Relaxed structures: Cmcm CaTi2O4(001) on Fm-3m Cu(111)

3 cells of CaTi2O4(001) on 8 of Cu(111), with [1-10] along [10-1]; the film is strained by +0.8% and −1.9% in the plane and +0.6% along its normal. The learned potential PET-MAD placed the film on the substrate, for up to three pairs of terminations. DFT then relaxed up to 6 Å on each side of the interface, with the rest of the substrate held and the rest of the film rigid, and the same atoms of each slab alone.

The interface (9 Ca, 48 Cu, 36 O and 18 Ti atoms), relaxed in r2SCAN+rVV10:
111
Lattice="-5.0479 0 0 2.5239 -8.7432 0 0 0 40.32" pbc="T T F"
Cu -1.261 -8.019 7.344
Cu 1.263 -8.019 7.344
Cu -2.523 -5.834 7.344
Cu 0.001 -5.834 7.344
Cu -3.785 -3.648 7.344
Cu -1.261 -3.648 7.344
Cu -2.523 -1.462 7.344
Cu 0.001 -1.462 7.344
Cu -2.524 -7.291 9.371
Cu 0 -7.291 9.371
Cu -1.262 -5.106 9.371
Cu 1.262 -5.106 9.371
Cu -2.524 -2.92 9.371
Cu 0 -2.92 9.371
Cu -3.786 -0.734 9.371
Cu -1.262 -0.734 9.371
Cu -2.519 -8.741 11.404
Cu 0.005 -8.741 11.404
Cu -1.257 -6.555 11.404
Cu 1.267 -6.555 11.404
Cu -2.519 -4.369 11.404
Cu 0.005 -4.369 11.404
Cu -3.781 -2.184 11.404
Cu -1.257 -2.184 11.404
Cu -1.244 -8.014 13.425
Cu 1.266 -8.016 13.441
Cu -2.517 -5.807 13.442
Cu 0.004 -5.82 13.445
Cu -2.505 -1.457 13.449
Cu -3.775 -3.617 13.47
Cu -1.249 -3.632 13.457
Cu 0.012 -1.448 13.476
Cu -2.501 -7.293 15.41
Cu 0.004 -7.293 15.489
Cu -1.261 -5.088 15.507
Cu 1.255 -5.077 15.467
Cu -2.497 -2.902 15.532
Cu -0.004 -2.906 15.546
Cu -3.738 -0.729 15.484
Cu -1.263 -0.728 15.536
Cu -2.455 -8.721 17.437
Cu 1.335 -6.564 17.409
Cu -1.297 -6.557 17.496
Cu -3.794 -2.159 17.546
Cu 0.018 -8.687 17.635
Cu -2.588 -4.361 17.552
Cu -0.007 -4.426 17.584
Cu -1.262 -2.176 17.633
O 0.401 -7.93 19.619
O -0.4 -4.922 19.617
O -1.262 -2.049 19.653
Ti 1.289 -6.02 19.914
Ti 0.445 -3.098 19.929
Ti -0.406 -0.212 19.9
O -2.241 -7.147 20.74
O -3.076 -4.216 20.736
O -3.927 -1.302 20.771
Ti -0.578 -8.214 21.231
Ti -1.419 -5.293 21.22
Ti -2.263 -2.38 21.253
O 0.289 -6.352 21.671
O -0.552 -3.428 21.704
O -1.397 -0.518 21.704
Ca 1.789 -7.454 23.067
O -1.992 -5.471 23.137
Ca 0.942 -4.545 23.069
Ca 0.107 -1.622 23.077
O -1.154 -8.384 23.154
O -2.841 -2.563 23.153
O 0.35 -6.326 24.546
O -0.491 -3.411 24.546
O -1.333 -0.497 24.546
Ti -0.567 -8.207 24.968
Ti -1.408 -5.293 24.968
Ti -2.249 -2.378 24.968
O -2.141 -7.118 25.62
O -2.982 -4.203 25.62
O -3.823 -1.289 25.62
Ti 1.335 -6.028 26.277
Ti 0.494 -3.114 26.277
Ti -0.347 -0.199 26.277
O 0.42 -7.907 26.699
O -0.421 -4.993 26.699
O -1.263 -2.079 26.699
Ca -1.031 -6.779 28.145
O -3.14 -5.839 28.144
Ca -1.872 -3.864 28.145
O -3.981 -2.924 28.144
Ca -2.713 -0.95 28.145
O -4.823 -0.01 28.144
O 0.429 -7.894 29.58
O -0.412 -4.98 29.58
O -1.254 -2.066 29.58
Ti 1.329 -6.026 29.977
Ti 0.488 -3.112 29.977
Ti -0.354 -0.197 29.977
O -2.137 -7.123 30.617
O -2.979 -4.208 30.617
O -3.82 -1.294 30.617
Ti -0.578 -8.23 31.328
Ti -1.419 -5.316 31.328
Ti -2.26 -2.401 31.328
O 0.35 -6.346 31.77
O -0.491 -3.432 31.77
O -1.333 -0.517 31.77
O -1.234 -8.448 33.035
Ca 1.898 -7.436 33.039
O -2.075 -5.533 33.035
Ca 1.057 -4.522 33.039
O -2.917 -2.619 33.035
Ca 0.215 -1.607 33.039

The strained slab of Cmcm CaTi2O4(001) alone (9 Ca, 36 O and 18 Ti atoms), relaxed in r2SCAN+rVV10:
63
Lattice="-5.0479 0 0 2.5239 -8.7432 0 0 0 26.88" pbc="T T F"
O 0.505 -7.838 6.695
O -0.336 -4.924 6.695
O -1.178 -2.01 6.695
Ti 1.18 -6.052 7.262
Ti 0.338 -3.137 7.262
Ti -0.503 -0.223 7.262
O -2.207 -7.119 7.761
O -3.049 -4.205 7.761
O -3.89 -1.29 7.761
Ti -0.627 -8.216 8.337
Ti -1.468 -5.302 8.337
Ti -2.309 -2.387 8.337
O 0.305 -6.327 8.891
O -0.536 -3.413 8.891
O -1.378 -0.498 8.891
O -1.161 -8.383 10.252
Ca 1.798 -7.442 10.278
O -2.002 -5.468 10.252
Ca 0.957 -4.527 10.278
O -2.844 -2.554 10.252
Ca 0.116 -1.613 10.278
O 0.338 -6.318 11.686
O -0.504 -3.404 11.686
O -1.345 -0.49 11.686
Ti -0.579 -8.2 12.108
Ti -1.42 -5.285 12.108
Ti -2.262 -2.371 12.108
O -2.153 -7.11 12.76
O -2.994 -4.196 12.76
O -3.836 -1.282 12.76
Ti 1.323 -6.021 13.417
Ti 0.482 -3.106 13.417
Ti -0.36 -0.192 13.417
O 0.408 -7.9 13.838
O -0.434 -4.986 13.838
O -1.275 -2.071 13.838
Ca -1.043 -6.771 15.285
O -3.152 -5.831 15.284
Ca -1.885 -3.857 15.285
O -3.994 -2.917 15.284
Ca -2.726 -0.943 15.285
O -4.835 -0.002 15.284
O 0.416 -7.887 16.719
O -0.425 -4.973 16.719
O -1.266 -2.058 16.719
Ti 1.317 -6.019 17.117
Ti 0.475 -3.104 17.117
Ti -0.366 -0.19 17.117
O -2.15 -7.115 17.757
O -2.991 -4.201 17.757
O -3.832 -1.287 17.757
Ti -0.59 -8.223 18.467
Ti -1.432 -5.308 18.467
Ti -2.273 -2.394 18.467
O 0.337 -6.339 18.91
O -0.504 -3.424 18.91
O -1.345 -0.51 18.91
O -1.246 -8.44 20.175
Ca 1.885 -7.429 20.178
O -2.088 -5.526 20.175
Ca 1.044 -4.514 20.178
O -2.929 -2.611 20.175
Ca 0.203 -1.6 20.178

The interface (9 Ca, 48 Cu, 36 O and 18 Ti atoms), relaxed in r2SCAN+rVV10:
111
Lattice="-5.0479 0 0 2.5239 -8.7432 0 0 0 40.32" pbc="T T F"
Cu -1.261 -8.019 6.868
Cu 1.263 -8.019 6.868
Cu -2.523 -5.834 6.868
Cu 0.001 -5.834 6.868
Cu -3.785 -3.648 6.868
Cu -1.261 -3.648 6.868
Cu -2.523 -1.462 6.868
Cu 0.001 -1.462 6.868
Cu -2.524 -7.291 8.895
Cu 0 -7.291 8.895
Cu -1.262 -5.106 8.895
Cu 1.262 -5.106 8.895
Cu -2.524 -2.92 8.895
Cu 0 -2.92 8.895
Cu -3.786 -0.734 8.895
Cu -1.262 -0.734 8.895
Cu -2.519 -8.741 10.928
Cu 0.005 -8.741 10.928
Cu -1.257 -6.555 10.928
Cu 1.267 -6.555 10.928
Cu -2.519 -4.369 10.928
Cu 0.005 -4.369 10.928
Cu -3.781 -2.184 10.928
Cu -1.257 -2.184 10.928
Cu -1.248 -8.001 12.973
Cu 1.272 -8.007 12.977
Cu -2.513 -5.817 12.967
Cu 0.011 -5.823 12.962
Cu -3.777 -3.627 12.972
Cu -1.25 -3.629 12.961
Cu -2.51 -1.439 12.971
Cu 0.009 -1.442 12.983
Cu -2.509 -7.284 15.005
Cu 0.028 -7.286 15.03
Cu -1.233 -5.093 14.992
Cu 1.268 -5.102 14.993
Cu -2.497 -2.896 14.996
Cu 0.006 -2.911 15.022
Cu -3.762 -0.715 15.015
Cu -1.245 -0.727 15.052
Cu -1.245 -6.548 17.011
Cu -2.512 -4.382 16.965
Cu -3.766 -2.213 17.012
Cu 0.02 -8.74 17.102
Cu 1.307 -6.564 17.084
Cu 0.03 -4.386 17.083
Cu -1.244 -2.202 17.123
Cu -5.008 -0.019 17.075
Ca -1.954 -7.355 19.779
Ca -2.779 -4.43 19.771
Ca -3.635 -1.522 19.788
O -0.004 -8.354 20.157
O -0.844 -5.441 20.161
O -1.677 -2.517 20.154
O 1.659 -6.241 21.33
O 0.821 -3.331 21.331
O -0.025 -0.411 21.334
Ti 0.725 -8.125 21.75
Ti -0.11 -5.211 21.748
Ti -0.956 -2.298 21.753
O -0.779 -7 22.57
O -1.618 -4.09 22.57
O -2.462 -1.174 22.57
Ti -2.418 -5.922 23.093
Ti -3.257 -3.009 23.092
Ti -4.101 -0.091 23.092
O 1.769 -7.782 23.524
O 0.93 -4.87 23.525
O 0.089 -1.955 23.523
O -0.986 -8.654 24.938
Ca 0.282 -6.68 24.939
O -1.828 -5.739 24.938
Ca -0.56 -3.765 24.939
O -2.669 -2.825 24.938
Ca -1.401 -0.851 24.939
O 1.732 -7.808 26.384
O 0.891 -4.894 26.384
O 0.05 -1.979 26.384
Ti -2.401 -5.932 26.808
Ti -3.242 -3.018 26.808
Ti -4.083 -0.103 26.808
O -0.826 -7.019 27.461
O -1.668 -4.105 27.461
O -2.509 -1.191 27.461
Ti 0.744 -8.109 28.115
Ti -0.097 -5.195 28.115
Ti -0.939 -2.28 28.115
O 1.662 -6.226 28.537
O 0.821 -3.312 28.537
O -0.021 -0.398 28.537
Ca -1.912 -7.349 29.935
Ca -2.753 -4.435 29.935
Ca -3.594 -1.521 29.935
O 0.176 -8.291 29.972
O -0.665 -5.376 29.972
O -1.507 -2.462 29.972
O 1.628 -6.24 31.321
O 0.786 -3.325 31.321
O -0.055 -0.411 31.321
Ti 0.706 -8.119 31.884
Ti -0.135 -5.204 31.884
Ti -0.977 -2.29 31.884
O -0.908 -7.031 32.443
O -1.749 -4.117 32.443
O -2.591 -1.203 32.443
Ti -2.556 -5.965 32.937
Ti -3.398 -3.05 32.937
Ti -4.239 -0.136 32.937
O 1.823 -7.747 33.523
O 0.982 -4.832 33.523
O 0.14 -1.918 33.523

The strained slab of Cmcm CaTi2O4(001) alone (9 Ca, 36 O and 18 Ti atoms), relaxed in r2SCAN+rVV10:
63
Lattice="-5.0479 0 0 2.5239 -8.7432 0 0 0 26.88" pbc="T T F"
Ca -1.898 -7.344 6.621
Ca -2.739 -4.43 6.62
Ca -3.58 -1.515 6.621
O 0.039 -8.347 6.724
O -0.803 -5.433 6.724
O -1.644 -2.519 6.724
O 1.647 -6.242 7.958
O 0.806 -3.328 7.958
O -0.036 -0.414 7.958
Ti 0.711 -8.134 8.407
Ti -0.13 -5.219 8.406
Ti -0.972 -2.305 8.406
O -0.825 -7.016 9.152
O -1.666 -4.102 9.153
O -2.507 -1.188 9.152
Ti -2.425 -5.921 9.753
Ti -3.266 -3.007 9.753
Ti -4.108 -0.093 9.753
O 1.737 -7.792 10.154
O 0.896 -4.878 10.154
O 0.055 -1.963 10.154
O -1 -8.657 11.595
Ca 0.268 -6.683 11.595
O -1.842 -5.742 11.595
Ca -0.574 -3.768 11.595
O -2.683 -2.828 11.595
Ca -1.415 -0.854 11.595
O 1.718 -7.811 13.041
O 0.877 -4.897 13.041
O 0.036 -1.982 13.041
Ti -2.415 -5.935 13.464
Ti -3.256 -3.021 13.464
Ti -4.097 -0.106 13.464
O -0.84 -7.022 14.118
O -1.682 -4.108 14.118
O -2.523 -1.194 14.118
Ti 0.73 -8.112 14.772
Ti -0.111 -5.198 14.772
Ti -0.953 -2.283 14.772
O 1.648 -6.229 15.194
O 0.807 -3.315 15.194
O -0.035 -0.401 15.194
O 0.162 -8.294 16.629
Ca -1.926 -7.352 16.592
O -0.679 -5.379 16.629
Ca -2.767 -4.438 16.592
O -1.521 -2.465 16.629
Ca -3.608 -1.524 16.592
O 1.614 -6.243 17.978
O 0.772 -3.328 17.978
O -0.069 -0.414 17.978
Ti 0.692 -8.122 18.541
Ti -0.149 -5.207 18.541
Ti -0.99 -2.293 18.541
O -0.922 -7.034 19.1
O -1.763 -4.12 19.1
O -2.604 -1.206 19.1
Ti -2.57 -5.967 19.593
Ti -3.412 -3.053 19.593
Ti -4.253 -0.139 19.593
O 1.809 -7.75 20.179
O 0.968 -4.835 20.179
O 0.126 -1.921 20.179
